Relaxed surfaces of Y3O12Ga3Sc2 (P31m)

Miller indices refer to the conventional cell with roughly a = 6.0 Å, c = 23.5 Å. A slab's termination, or an adsorbate's site, needn't be the most stable one. Unless it was free, the lattice is the bulk crystal's, which may come from another functional.

A (11-20) slab (36 Ga, 144 O, 24 Sc and 36 Y atoms), relaxed in r2SCAN with the first 84 atoms held:
240
Lattice="10.4251 0 0 0 23.3212 0 0 0 26.8086" pbc="T T F"
Y 3.475 0.467 11.899
Y 6.95 0.467 11.899
O 3.475 2.996 11.899
O 6.95 2.996 11.899
O 0 3.439 11.899
Sc 0 5.771 11.899
Y 3.475 6.203 11.899
Y 6.95 6.203 11.899
O 3.475 8.686 11.899
O 6.95 8.686 11.899
O 0 9.186 11.899
Sc 0 11.481 11.899
Y 3.475 11.913 11.899
Y 6.95 11.913 11.899
O 3.475 14.393 11.899
O 6.95 14.393 11.899
O 0 14.899 11.899
Sc 0 17.197 11.899
Y 3.475 17.617 11.899
Y 6.95 17.617 11.899
O 3.475 20.203 11.899
O 6.95 20.203 11.899
O 0 20.838 11.899
Y 0 23.262 11.899
O 5.213 22.522 12.727
O 1.535 7.007 12.786
O 8.89 7.007 12.786
O 5.213 10.752 12.836
O 1.532 18.437 12.784
O 8.893 18.437 12.784
Ga 1.707 8.882 12.885
Ga 5.213 8.882 12.937
Ga 8.718 8.882 12.885
O 1.795 10.752 12.936
O 8.63 10.752 12.936
Sc 1.732 20.477 12.899
Sc 5.213 20.477 12.909
Sc 8.693 20.477 12.899
O 1.889 22.522 12.99
O 8.536 22.522 12.99
O 5.213 7.007 13.136
O 5.213 18.437 13.14
O 0 1.29 13.731
O 0 12.716 13.669
Ga 0 3.174 13.882
Ga 3.495 3.174 13.917
Ga 6.93 3.174 13.917
O 3.427 5.045 13.878
O 6.998 5.045 13.878
Ga 0 14.591 13.87
Ga 3.506 14.591 13.923
Ga 6.919 14.591 13.923
O 3.411 16.46 13.869
O 7.014 16.46 13.869
O 3.626 1.29 13.993
O 6.799 1.29 13.993
O 0 5.045 13.961
O 3.68 12.716 14.024
O 6.745 12.716 14.024
O 0 16.46 13.98
Y 1.738 0.467 14.909
Y 8.688 0.467 14.909
O 1.738 2.996 14.909
O 8.688 2.996 14.909
O 5.213 3.439 14.909
Sc 5.213 5.771 14.909
Y 1.738 6.203 14.909
Y 8.688 6.203 14.909
O 1.738 8.686 14.909
O 8.688 8.686 14.909
O 5.213 9.186 14.909
Sc 5.213 11.481 14.909
Y 1.738 11.913 14.909
Y 8.688 11.913 14.909
O 1.738 14.393 14.909
O 8.688 14.393 14.909
O 5.213 14.899 14.909
Sc 5.213 17.197 14.909
Y 1.738 17.617 14.909
Y 8.688 17.617 14.909
O 1.738 20.203 14.909
O 8.688 20.203 14.909
O 5.213 20.838 14.909
Y 5.213 23.262 14.909
O 0 1.508 7.697
O 0 12.902 7.705
O 3.587 1.373 7.88
O 6.838 1.373 7.88
O 3.478 4.947 7.914
O 6.947 4.947 7.914
O 0 5.053 7.934
O 3.475 16.353 7.919
O 6.95 16.353 7.919
O 0 16.45 7.949
O 3.668 12.77 7.985
O 6.757 12.77 7.985
Ga 3.505 3.159 8.201
Ga 6.921 3.159 8.201
Ga 0 3.271 8.166
Ga 3.524 14.565 8.227
Ga 6.901 14.565 8.227
Ga 0 14.665 8.171
Y 5.213 0 8.846
O 5.213 21.006 8.85
Y 1.712 0.578 8.876
Y 8.713 0.578 8.876
Y 1.785 6.208 8.914
Y 8.64 6.208 8.914
Y 1.725 11.991 8.906
Y 8.7 11.991 8.906
Y 1.786 17.627 8.896
Y 8.64 17.627 8.896
O 1.744 19.997 8.868
O 8.681 19.997 8.868
Sc 5.213 5.632 9.031
Sc 5.213 11.534 9.003
Sc 5.213 17.051 9.041
O 1.742 3.019 9.066
O 8.683 3.019 9.066
O 5.213 3.373 9.111
O 1.75 8.556 9.134
O 8.676 8.556 9.134
O 5.213 9.353 9.098
O 1.748 14.412 9.067
O 8.677 14.412 9.067
O 5.213 14.835 9.142
O 0 22.565 9.603
O 3.757 6.949 9.749
O 6.668 6.949 9.749
O 3.754 18.385 9.745
O 6.672 18.385 9.745
Sc 3.489 20.482 9.733
Sc 6.936 20.482 9.733
O 0 10.773 9.758
Sc 0 20.423 9.752
Ga 0 8.839 9.936
Ga 3.508 8.898 9.862
Ga 6.917 8.898 9.862
O 3.341 10.835 9.905
O 7.084 10.835 9.905
O 3.266 22.593 9.871
O 7.159 22.593 9.871
O 0 6.885 10.122
O 0 18.352 10.114
O 5.213 1.243 10.728
O 5.213 12.685 10.718
O 1.813 5.058 10.878
O 8.612 5.058 10.878
O 1.821 16.478 10.86
O 8.604 16.478 10.86
O 1.582 1.285 10.983
O 8.843 1.285 10.983
Ga 5.213 3.14 11.005
Ga 1.721 3.185 10.995
Ga 8.704 3.185 10.995
O 5.213 5.018 11.042
O 1.524 12.717 11.027
O 8.901 12.717 11.027
Ga 1.709 14.605 10.997
Ga 5.213 14.574 11.021
Ga 8.716 14.605 10.997
O 5.213 16.449 11.063
O 0 10.738 15.741
O 3.685 7.003 15.779
O 6.74 7.003 15.779
Ga 0 8.865 15.786
Ga 3.502 8.89 15.809
Ga 6.923 8.89 15.809
O 3.69 18.457 15.822
O 6.736 18.457 15.822
O 0 22.5 15.753
O 3.389 10.761 15.933
O 7.036 10.761 15.933
Sc 0 20.481 15.874
Sc 3.476 20.495 15.879
Sc 6.949 20.495 15.879
O 3.311 22.533 16.04
O 7.114 22.533 16.04
O 0 6.973 16.087
O 0 18.427 16.141
O 5.213 12.588 16.685
O 5.213 1.148 16.783
Ga 5.213 3.12 16.907
O 1.861 5.12 16.903
O 8.564 5.12 16.903
Ga 5.213 14.551 16.882
O 1.884 16.544 16.899
O 8.541 16.544 16.899
Ga 1.723 3.175 16.956
Ga 8.702 3.175 16.956
O 5.213 5.066 17.03
Ga 1.708 14.611 16.953
Ga 8.717 14.611 16.953
O 1.52 1.227 17.053
O 8.905 1.227 17.053
O 1.456 12.656 17.061
O 8.969 12.656 17.061
O 5.213 16.483 17.056
O 3.472 2.868 17.713
O 6.953 2.868 17.713
O 0 3.611 17.714
O 3.464 8.697 17.738
O 6.961 8.697 17.738
O 0 9.12 17.665
O 3.465 14.254 17.68
O 6.961 14.254 17.68
O 0 15.061 17.711
Sc 0 5.81 17.8
Sc 0 11.341 17.773
Sc 0 17.243 17.832
Y 3.487 6.269 17.899
Y 6.938 6.269 17.899
Y 3.426 11.904 17.894
Y 6.999 11.904 17.894
Y 3.489 17.71 17.922
Y 6.936 17.71 17.922
O 3.47 20.23 17.886
O 6.955 20.23 17.886
O 0 20.773 17.872
Y 0 23.163 17.933
Y 3.443 0.441 17.955
Y 6.983 0.441 17.955
Ga 1.688 8.847 18.578
Ga 8.738 8.847 18.578
Ga 5.213 8.947 18.636
O 1.546 7.052 18.823
O 8.879 7.052 18.823
O 1.738 10.635 18.889
O 8.687 10.635 18.889
O 5.213 10.732 18.861
O 1.541 18.448 18.891
O 8.884 18.448 18.891
Sc 1.725 20.429 18.863
Sc 8.701 20.429 18.863
Sc 5.213 20.56 18.865
O 5.213 22.542 18.897
O 1.857 22.422 19.042
O 8.568 22.422 19.042
O 5.213 7.183 19.1
O 5.213 18.575 19.169

A (10-18) slab (45 Ga, 180 O, 30 Sc and 45 Y atoms), relaxed in r2SCAN with the first 102 atoms held:
300
Lattice="6.019 0 0 0 47.7788 0 0 0 27.8081" pbc="T T F"
Sc 3.009 3.844 11.811
Sc 3.009 39.734 11.911
O 1.969 1.912 12.047
Y 3.009 15.904 12.016
Sc 3.009 27.849 12.016
O 3.894 5.787 12.145
Sc 4.019 9.995 12.129
Ga 1.971 45.802 12.081
Ga 4.047 33.916 12.187
O 4.046 37.812 12.151
O 2.125 41.675 12.241
O 4.1 13.894 12.292
Ga 1.983 22.031 12.293
O 1.979 25.936 12.254
O 3.896 29.791 12.345
O 0 10.171 12.445
O 2.094 17.947 12.419
O 0 45.952 12.35
O 0 22.161 12.525
O 0 34.065 12.452
O 3.009 8.345 12.739
O 4.979 0.508 12.833
O 3.009 44.189 12.757
O 1.24 4.45 12.893
O 3.009 32.304 12.863
O 1.036 36.396 12.943
Ga 5.034 44.312 12.914
Y 0 2.533 13.026
Sc 1 8.483 12.975
O 1.091 12.642 12.992
O 3.009 20.428 12.986
Ga 0.986 32.426 13.02
O 4.779 40.337 12.989
Ga 5.027 20.532 13.132
O 4.988 24.503 13.055
O 1.237 28.452 13.094
Y 0 38.429 13.136
O 4.841 16.562 13.193
Y 0 26.543 13.241
Y 0 14.644 13.323
O 3.894 3.112 13.641
O 0 6.828 13.587
O 0 42.672 13.605
O 0 30.788 13.711
O 2.125 39 13.737
O 2.08 46.714 13.712
Sc 4.01 6.957 13.828
O 0 18.911 13.834
O 3.896 27.112 13.844
O 3.946 34.829 13.819
Ga 2.024 42.742 13.792
Y 3.009 1.017 13.874
O 3.838 10.993 13.914
O 2.062 22.945 13.926
Ga 3.995 30.857 13.898
O 2.094 15.178 13.968
Ga 2.018 18.981 13.999
Y 3.009 36.912 13.984
Y 3.009 25.026 14.089
Y 3.009 13.128 14.171
Sc 0 47.074 14.355
Sc 0 35.185 14.455
Y 0 11.355 14.561
Sc 0 23.299 14.56
Ga 4.98 41.252 14.625
O 4.979 45.142 14.592
O 0.885 1.237 14.689
Sc 1.009 5.445 14.674
Ga 1.038 29.367 14.731
O 1.036 33.262 14.695
O 1.091 9.344 14.836
Ga 4.992 17.482 14.838
O 4.988 21.386 14.798
O 5.134 37.125 14.785
O 0.886 25.242 14.889
O 3.009 41.403 14.894
O 3.009 5.622 14.989
O 5.103 13.397 14.963
O 3.009 29.515 14.996
O 3.009 17.612 15.07
O 0 3.795 15.283
O 0 39.639 15.301
O 0 27.755 15.408
O 1.969 43.737 15.377
O 4.25 47.679 15.437
Sc 4.01 3.934 15.519
O 4.1 8.092 15.536
O 0 15.878 15.53
O 4.046 31.846 15.487
O 1.77 35.788 15.533
Ga 2.024 39.763 15.458
O 1.979 19.953 15.599
O 4.246 23.902 15.639
Ga 3.995 27.877 15.564
Y 3.009 45.763 15.57
O 1.832 12.013 15.738
Ga 2.018 15.983 15.676
Y 3.009 33.879 15.68
Y 3.009 21.993 15.785
Y 3.009 10.095 15.867
O 3.009 2.279 16.131
O 3.009 38.123 16.149
O 2.759 16.955 7.602
O 3.324 4.623 7.668
O 1.042 13.442 7.725
O 5.146 9.571 7.811
O 2.703 40.496 7.766
O 4.856 1.435 7.949
Sc 1.07 17.634 7.911
O 3.327 28.642 7.864
O 0.888 45.419 7.905
O 0.964 21.776 7.964
O 5.133 33.529 8.01
Y 5.946 11.686 8.089
O 4.861 25.514 8.135
O 1.165 37.318 8.057
Y 0.075 47.538 8.152
Ga 4.93 5.015 8.273
Y 0.104 23.864 8.309
Y 5.944 35.65 8.257
O 0.259 3.815 8.424
O 5.983 16.108 8.379
Ga 1.102 40.904 8.373
Ga 4.933 29.041 8.464
O 5.774 39.698 8.547
O 3.935 12.059 8.629
O 0.267 27.849 8.637
O 2.059 0.137 8.734
O 2.039 8.076 8.682
Ga 2.072 3.977 8.812
Y 3.201 9.958 8.771
Sc 4.034 16.188 8.811
O 3.959 36.023 8.843
O 3.986 43.946 8.783
O 3.868 20.173 8.9
O 2.072 24.216 8.943
O 2.032 32.057 8.887
Ga 3.954 39.865 8.919
Y 2.834 45.847 8.883
Y 2.856 22.156 9.047
Ga 2.08 28.008 9.018
Y 3.186 33.957 8.981
Sc 0.142 8.52 9.218
Sc 1.058 14.537 9.252
Sc 5.888 44.388 9.309
O 5.087 6.446 9.354
Sc 0.132 32.5 9.416
Ga 4.954 2.338 9.487
O 1.02 10.438 9.546
Y 5.912 20.619 9.488
O 0.935 42.326 9.457
O 1.033 18.575 9.596
O 5.087 30.456 9.563
Ga 1.063 38.234 9.59
O 5.014 46.289 9.639
Ga 4.953 26.379 9.698
O 1.009 34.402 9.744
O 2.937 2.604 9.788
O 3.079 14.722 9.783
O 4.993 22.63 9.776
O 3.082 38.491 9.889
O 2.949 26.639 10.002
O 0.026 12.945 10.191
O 0.021 0.883 10.346
O 1.999 5.064 10.325
Ga 2.014 0.992 10.392
Y 2.979 7.103 10.408
O 4.29 8.968 10.375
Sc 4.023 13.03 10.39
O 4.016 40.943 10.436
O 4.075 17.241 10.459
O 2.004 29.071 10.544
O 5.995 36.775 10.453
Ga 4.003 36.885 10.497
Y 3.043 43 10.521
O 1.726 44.841 10.473
O 0.024 24.93 10.556
Ga 2.021 25.027 10.61
Y 2.978 31.115 10.627
O 4.291 32.962 10.579
Y 3.027 19.245 10.726
O 1.799 21.14 10.662
O 5.066 3.485 11.026
O 0.89 7.642 11.138
O 3.033 11.402 11.142
O 0.963 39.366 11.144
O 5.063 27.5 11.249
O 5.133 43.522 11.226
O 2.999 47.179 11.15
Sc 1.029 11.553 11.268
O 0.852 15.584 11.323
O 0.888 31.64 11.335
O 3.018 35.298 11.268
Ga 4.993 47.266 11.255
Y 0.013 5.591 11.354
O 5.107 19.728 11.448
O 3.009 23.444 11.379
Ga 4.992 23.528 11.449
Ga 1.027 35.383 11.356
Y 6.01 41.486 11.459
Y 0.021 17.649 11.594
Y 0.011 29.598 11.56
O 3 26.292 16.217
O 5.077 42.16 16.242
O 3.018 14.417 16.347
Ga 5.001 38.217 16.298
O 0.891 46.27 16.297
Sc 0.999 2.354 16.38
Ga 1.006 26.375 16.401
O 0.94 30.259 16.378
Y 0.012 32.295 16.4
Y 0.027 44.236 16.364
O 0.846 6.415 16.491
Ga 5.008 14.497 16.5
O 5.066 18.375 16.487
Y 6.007 20.401 16.497
O 5.126 34.409 16.481
Y 0.024 8.49 16.586
O 0.89 22.527 16.578
O 5.11 10.584 16.716
Sc 3.052 42.469 16.949
Sc 2.952 30.583 17.081
O 1.932 40.582 17.124
Sc 4.02 0.851 17.24
Y 2.993 6.767 17.204
Sc 3.068 18.697 17.188
Ga 4.028 24.868 17.246
O 4.149 28.768 17.232
Ga 1.995 36.744 17.158
O 3.901 44.412 17.238
Ga 2 12.985 17.349
O 1.873 16.896 17.335
O 2.102 32.568 17.346
O 0.048 36.941 17.285
O 4.181 4.83 17.378
O 3.921 20.689 17.448
O 5.98 25.076 17.372
O 0.013 0.999 17.513
O 2.076 8.837 17.522
O 0.034 13.171 17.453
O 2.952 35.166 17.84
O 3.068 23.288 17.93
O 3.068 46.983 17.938
O 2.956 11.414 18.049
O 4.859 39.129 17.959
O 1.139 27.313 18.058
Ga 5.007 35.469 18.092
Y 5.893 41.099 18.061
O 1.161 43.044 18.104
O 1.132 3.419 18.18
O 4.886 15.423 18.167
Ga 1.018 23.596 18.183
Ga 4.993 11.702 18.293
Y 0.127 29.325 18.349
O 4.945 31.347 18.261
O 1.065 19.471 18.368
Sc 1.03 47.134 18.357
Y 0.115 5.445 18.532
O 4.989 7.544 18.455
Y 5.893 17.439 18.456
O 2.044 37.708 18.747
O 3.884 41.72 18.703
O 3.974 25.832 18.816
O 2.194 29.847 18.8
Ga 2.056 33.764 18.777
O 3.865 1.917 18.932
O 2.038 13.942 18.924
O 3.826 17.959 18.908
Ga 3.964 21.889 18.876
Y 2.84 39.747 18.914
Sc 3.954 45.468 18.871
O 2.148 5.936 19.039
Ga 2.065 10.012 18.977
Y 3.193 27.866 18.996
O 0.18 33.88 18.998
O 5.972 45.429 18.996
Y 3.181 4.004 19.139
Y 2.826 15.976 19.091
O 5.836 22.015 19.102
O 0.202 10.119 19.24
Sc 0.119 37.995 19.202
Sc 5.906 26.127 19.285
Sc 0.112 14.238 19.384
Ga 4.786 32.763 19.351
Y 5.908 2.14 19.55
Ga 4.828 8.976 19.537
Ga 1.226 20.892 19.451
O 5.054 36.438 19.629
O 0.982 24.574 19.711
O 0.813 39.962 19.727
O 5.045 12.681 19.816
O 5.202 28.043 19.848
Sc 1.071 44.007 19.757
O 0.82 16.154 19.949
O 0.839 0.312 19.983
O 5.146 4.218 20.045
O 3.259 33.27 20.049
O 2.756 21.397 20.144
O 3.282 9.459 20.21
O 2.702 44.771 20.156

A (10-18) slab (45 Ga, 180 O, 30 Sc and 45 Y atoms), relaxed in r2SCAN with the first 103 atoms held:
300
Lattice="6.019 0 0 0 47.7788 0 0 0 27.7578" pbc="T T F"
O 0 34.065 11.604
O 0 22.161 11.677
O 3.009 8.345 11.89
O 3.009 44.189 11.908
O 4.979 0.508 11.985
O 1.24 4.45 12.045
O 3.009 32.304 12.015
Sc 1 8.483 12.127
O 1.091 12.642 12.144
O 3.009 20.428 12.138
O 1.036 36.396 12.094
O 4.779 40.337 12.141
Ga 5.034 44.312 12.066
Y 0 2.533 12.178
O 4.988 24.503 12.207
O 1.237 28.452 12.246
Ga 0.986 32.426 12.172
O 4.841 16.562 12.345
Ga 5.027 20.532 12.283
Y 0 38.429 12.288
Y 0 26.543 12.393
Y 0 14.644 12.475
O 0 6.828 12.739
O 3.894 3.112 12.793
O 0 42.672 12.757
O 0 30.788 12.863
O 2.125 39 12.889
Ga 2.024 42.742 12.944
O 2.08 46.714 12.864
Y 3.009 1.017 13.026
Sc 4.01 6.957 12.98
O 0 18.911 12.986
O 3.896 27.112 12.996
Ga 3.995 30.857 13.05
O 3.946 34.829 12.971
O 3.838 10.993 13.066
O 2.094 15.178 13.12
O 2.062 22.945 13.078
Y 3.009 36.912 13.136
Ga 2.018 18.981 13.151
Y 3.009 25.026 13.241
Y 3.009 13.128 13.323
Sc 0 47.074 13.507
Sc 0 35.185 13.607
Y 0 11.355 13.712
Sc 0 23.299 13.712
O 4.979 45.142 13.743
O 0.885 1.237 13.841
Sc 1.009 5.445 13.826
O 1.036 33.262 13.847
Ga 4.98 41.252 13.777
O 4.988 21.386 13.95
Ga 1.038 29.367 13.883
O 5.134 37.125 13.937
O 1.091 9.344 13.988
Ga 4.992 17.482 13.99
O 0.886 25.242 14.041
O 3.009 41.403 14.046
O 3.009 5.622 14.141
O 5.103 13.397 14.115
O 3.009 29.515 14.148
O 3.009 17.612 14.221
O 0 3.795 14.435
O 0 39.639 14.453
O 1.969 43.737 14.529
O 0 27.755 14.56
O 4.046 31.846 14.639
Ga 2.024 39.763 14.61
O 4.25 47.679 14.589
Sc 4.01 3.934 14.671
O 4.1 8.092 14.688
O 0 15.878 14.682
Ga 3.995 27.877 14.716
O 1.77 35.788 14.685
Y 3.009 45.763 14.722
Ga 2.018 15.983 14.828
O 1.979 19.953 14.751
O 4.246 23.902 14.791
Y 3.009 33.879 14.832
O 1.832 12.013 14.89
Y 3.009 21.993 14.937
Y 3.009 10.095 15.019
O 3.009 2.279 15.283
O 3.009 38.123 15.301
O 0.885 46.342 15.337
O 3.009 26.238 15.408
O 5.134 34.45 15.433
O 5.09 42.165 15.408
Sc 1 2.408 15.524
O 3.009 14.362 15.53
O 0.886 22.562 15.54
O 0.937 30.28 15.515
Ga 5.034 38.193 15.488
O 0.828 6.444 15.61
O 5.071 18.395 15.622
Ga 0.986 26.308 15.594
Y 0 44.246 15.57
O 5.103 10.628 15.664
Ga 5.027 14.431 15.696
Y 0 32.363 15.68
Y 0 20.477 15.785
Y 0 8.578 15.867
Sc 3.009 42.524 16.051
O 0.279 3.146 7.623
O 5.653 15.561 7.6
O 3.474 12.174 7.663
O 5.75 39.035 7.718
O 1.964 8.108 7.794
O 0.277 27.17 7.83
O 2.104 0.026 7.865
Sc 3.985 16.283 7.937
O 4.038 43.929 7.892
O 3.871 20.176 7.997
O 1.994 32.044 7.999
O 3.923 35.921 7.971
Y 2.782 10.215 8.105
O 2.021 24.054 8.069
Ga 1.89 3.517 8.207
Y 3.169 46.04 8.167
Y 2.864 34.153 8.264
Ga 4.142 39.41 8.303
Y 3.13 22.318 8.356
Ga 1.892 27.524 8.408
O 3.277 2.414 8.522
O 2.755 38.307 8.641
O 5.106 6.57 8.691
Sc 0.161 8.328 8.668
Y 5.899 20.438 8.742
O 3.278 26.413 8.708
Ga 5.121 2.445 8.826
O 0.779 10.303 8.845
Sc 0.87 14.678 8.802
O 2.925 14.857 8.803
O 0.896 42.439 8.794
Sc 5.839 44.21 8.755
O 5.131 30.564 8.895
Sc 0.192 32.328 8.855
Ga 0.906 38.345 8.928
O 5.173 46.159 8.907
O 1.026 18.557 8.955
O 5.124 22.489 9.038
Ga 5.117 26.472 9.032
O 0.861 34.283 8.993
Sc 3.963 13.044 9.272
O 2.051 4.903 9.354
Y 3.1 7.06 9.367
O 4.199 9.075 9.389
O 6.007 13.031 9.364
Ga 1.959 0.83 9.461
O 3.969 40.774 9.473
Y 2.907 42.936 9.485
O 1.793 44.906 9.505
O 5.982 0.969 9.571
O 4.096 17.247 9.577
O 2.061 28.893 9.577
Y 3.12 31.042 9.59
O 4.238 33.025 9.617
Ga 4.065 36.729 9.566
O 1.812 21.187 9.739
Ga 1.938 24.856 9.676
O 0.041 36.872 9.674
Y 2.928 19.238 9.824
O 5.978 25.019 9.815
O 2.96 11.41 10.197
O 5.041 3.522 10.347
O 1.003 7.574 10.316
O 3.067 47.128 10.33
Y 5.995 5.582 10.417
Sc 0.925 11.569 10.38
O 2.963 35.25 10.438
O 5.005 43.456 10.414
Ga 5.076 47.265 10.39
O 0.837 15.603 10.533
O 3.042 23.405 10.546
O 1.014 31.581 10.521
Ga 0.958 35.394 10.478
O 0.985 39.41 10.456
Y 0.021 41.481 10.53
O 5.062 19.737 10.599
Ga 5.055 23.518 10.584
O 5.024 27.542 10.557
Y 6.003 29.591 10.63
Y 0.035 17.719 10.764
O 2.049 1.949 11.031
Sc 3.045 3.916 11.074
O 3.971 37.839 11.148
Sc 3.985 10.015 11.241
Y 3.03 15.89 11.166
O 2.056 25.984 11.241
Sc 2.977 39.801 11.16
Ga 2.01 45.745 11.229
O 3.889 5.808 11.282
Sc 3.042 27.914 11.277
Ga 4.02 33.865 11.325
O 4.053 13.945 11.39
Ga 1.989 22.008 11.443
O 2.131 41.686 11.386
O 3.892 29.813 11.493
O 0.039 45.891 11.519
O 5.993 10.153 11.602
O 2.113 17.963 11.582
Sc 3.089 30.507 16.093
Y 3.046 6.747 16.236
Sc 2.933 18.607 16.192
Ga 1.943 36.746 16.295
O 1.961 40.581 16.281
Sc 4.039 0.853 16.369
Ga 4.073 24.877 16.41
O 4.122 28.716 16.376
O 4.132 4.784 16.526
Ga 1.953 13.002 16.501
O 1.907 16.829 16.486
O 0.007 36.915 16.533
O 3.877 44.379 16.451
O 6.018 25.042 16.63
O 0.022 1.077 16.662
O 6.016 13.134 16.694
O 2.13 8.845 16.899
O 2.093 32.511 16.936
O 2.99 35.16 16.928
O 3.924 20.631 17.018
O 3.032 23.286 17.03
O 4.901 39.202 17.036
O 3.04 46.98 17.027
O 1.139 27.374 17.135
Ga 5.027 35.303 17.121
O 1.167 3.535 17.237
O 3.013 11.466 17.204
Ga 0.992 23.414 17.228
O 4.774 31.239 17.185
O 1.23 43.038 17.171
Sc 1.01 47.144 17.219
Ga 5.045 11.508 17.331
O 4.882 15.477 17.254
O 1.245 19.348 17.284
Y 6.016 41.16 17.269
O 4.879 7.407 17.431
Y 0.051 29.367 17.534
Y 0.015 5.474 17.637
Y 5.973 17.467 17.632
O 5.956 33.745 17.79
O 0.055 45.462 17.839
O 0.064 21.85 17.884
O 5.951 9.896 17.997
O 2.316 29.839 18.001
O 2.001 37.505 18.047
O 3.705 17.944 18.114
O 4.019 25.667 18.141
Ga 1.883 34.054 18.095
Y 2.889 39.561 18.084
O 3.87 41.644 18.079
O 3.945 1.777 18.228
Ga 1.88 10.18 18.226
O 1.955 13.78 18.244
Ga 4.131 22.158 18.195
O 2.229 6.016 18.308
Y 3.142 27.747 18.298
Sc 4.056 45.627 18.295
Y 2.874 15.841 18.423
Y 3.116 3.903 18.497
Sc 5.834 38.138 18.52
Sc 0.204 26.268 18.603
Sc 5.818 14.369 18.713
Ga 5.104 32.302 18.708
Y 0.151 2.298 18.775
Ga 0.92 20.414 18.805
Ga 2.172 31.454 18.802
O 4.98 36.181 18.756
O 0.856 39.871 18.846
Sc 1.076 44.067 18.814
Ga 3.854 19.559 18.906
O 1.035 24.293 18.85
O 1.08 0.222 19.027
Ga 5.162 8.457 18.963
O 5.079 12.364 18.962
O 5.197 28.006 18.966
O 5.148 4.213 19.144
O 0.815 16.12 19.079
O 0.455 31.292 19.334
Ga 2.179 7.476 19.385
O 5.569 19.41 19.44
O 2.99 44.156 19.395
O 2.559 20.628 19.534
O 3.473 32.499 19.455
O 1.926 34.896 19.641
O 4.15 38.602 19.639
Y 3.168 12.699 19.726
O 4.11 23.017 19.729
O 1.869 26.691 19.722
Y 3.169 36.584 19.669
Sc 4.02 42.562 19.744
O 0.472 7.58 19.819
O 3.544 8.517 19.762
O 2.02 10.924 19.811
O 4.127 14.721 19.811
Y 2.855 24.7 19.753
O 5.84 42.968 19.78
O 4.11 46.799 19.773
Y 2.902 0.753 19.852
O 1.967 2.743 19.95

A (10-10) slab (18 Ga, 72 O, 12 Sc and 18 Y atoms), relaxed in r2SCAN with the first 40 atoms held:
120
Lattice="6.019 0 0 0 23.3212 0 0 0 24.1929" pbc="T T F"
O 4.841 1.29 11.33
Ga 4.992 3.174 11.33
O 3.009 3.439 11.33
O 5.071 5.045 11.33
Sc 3.009 5.771 11.33
O 1.237 7.007 11.33
Ga 1.038 8.882 11.33
O 3.009 9.186 11.33
O 0.937 10.752 11.33
Sc 3.009 11.481 11.33
O 4.779 12.716 11.33
Ga 4.98 14.591 11.33
O 3.009 14.899 11.33
O 5.09 16.46 11.33
Sc 3.009 17.197 11.33
O 1.24 18.437 11.33
Sc 1.009 20.477 11.33
O 3.009 20.838 11.33
O 0.828 22.522 11.33
Y 3.009 23.262 11.33
O 2.094 1.29 12.917
O 3.896 7.007 12.865
O 2.125 12.716 12.863
O 3.894 18.437 12.863
Ga 2.018 3.174 13.048
Ga 3.995 8.882 13.038
Ga 2.024 14.591 13.037
Y 0 0.467 13.068
O 0 2.996 13.068
O 1.979 5.045 13.116
Y 0 6.203 13.068
O 0 8.686 13.068
O 4.046 10.752 13.125
Y 0 11.913 13.068
O 0 14.393 13.068
O 1.969 16.46 13.132
Y 0 17.617 13.068
O 0 20.203 13.068
Sc 4.01 20.477 13.063
O 4.1 22.522 13.219
O 0.973 18.51 7.647
O 5.08 1.44 7.674
O 0.954 7.147 7.691
O 5.068 12.861 7.689
Sc 1.199 20.497 7.825
O 1.253 22.524 7.845
Y 2.988 0.604 7.929
O 4.843 4.998 7.881
O 1.182 10.701 7.893
O 4.831 16.412 7.901
O 3.123 20.09 7.866
Y 3.02 6.304 7.982
Y 3.003 12.015 7.982
Y 3.011 17.731 7.979
O 2.91 2.917 8.051
Ga 4.783 3.201 8.126
O 3.125 8.616 8.054
Ga 1.25 8.907 8.126
O 2.895 14.326 8.057
Ga 4.769 14.618 8.128
O 4.05 22.584 9.343
Y 0.002 0.378 9.459
O 1.999 5.095 9.514
Y 0.005 6.155 9.524
O 4.029 10.807 9.508
Y 6.016 11.873 9.526
O 1.998 16.523 9.516
Y 0.02 17.593 9.508
O 0.075 20.311 9.53
Sc 4.065 20.506 9.543
O 0.004 3.059 9.67
Ga 1.974 3.18 9.66
O 6.014 8.741 9.678
Ga 4.042 8.895 9.671
O 0.008 14.449 9.679
Ga 1.98 14.608 9.674
O 2.028 1.237 9.766
O 3.951 6.968 9.839
O 2.073 12.678 9.841
O 3.95 18.452 9.805
O 1.113 10.773 14.647
O 4.899 16.485 14.641
O 4.917 5.065 14.659
O 1.113 22.536 14.684
O 2.99 2.955 14.764
Ga 4.958 3.147 14.776
O 3.048 8.643 14.782
Ga 1.075 8.865 14.784
O 2.981 14.341 14.775
Ga 4.947 14.573 14.778
Y 3.019 0.438 14.943
Y 3.009 6.195 14.921
Y 3.022 11.898 14.924
Y 3.013 17.642 14.947
O 3.099 20.145 14.903
Sc 1.067 20.472 14.865
O 5.107 1.232 14.998
O 0.897 6.957 15.002
O 5.13 12.661 15.004
O 0.881 18.41 15.034
Ga 1.698 3.159 16.292
Sc 5.99 5.667 16.293
Ga 4.38 8.849 16.303
Sc 0.045 11.38 16.296
Ga 1.658 14.559 16.292
Sc 5.97 17.073 16.292
O 5.866 3.518 16.375
O 0.198 9.247 16.393
O 5.838 14.945 16.379
O 1.963 4.963 16.542
O 4.076 10.65 16.536
O 1.963 16.359 16.53
O 0.131 20.899 16.548
Y 0.023 23.206 16.466
O 1.721 1.361 16.631
O 4.426 7.032 16.584
O 1.61 12.74 16.582
Sc 4.249 20.425 16.587
O 3.95 22.428 16.582
O 4.445 18.396 16.667
